Relaxed crystal structures

Li2FePd3 (P4/mmm), relaxed in r2SCAN:
{"group": "P4/mmm", "cell": {"a": 3.003, "c": 8.881}, "sites": [["Fe", "1a", 0, 0, 0], ["Li", "2g", 0, 0, 0.3413], ["Pd", "2h", 0.5, 0.5, 0.1679], ["Pd", "1d", 0.5, 0.5, 0.5]]}

ScFePd6 (P4/mmm), relaxed in r2SCAN:
{"group": "P4/mmm", "cell": {"a": 3.918, "c": 7.839}, "sites": [["Fe", "1a", 0, 0, 0], ["Pd", "1c", 0.5, 0.5, 0], ["Pd", "1d", 0.5, 0.5, 0.5], ["Pd", "4i", 0, 0.5, 0.2411], ["Sc", "1b", 0, 0, 0.5]]}
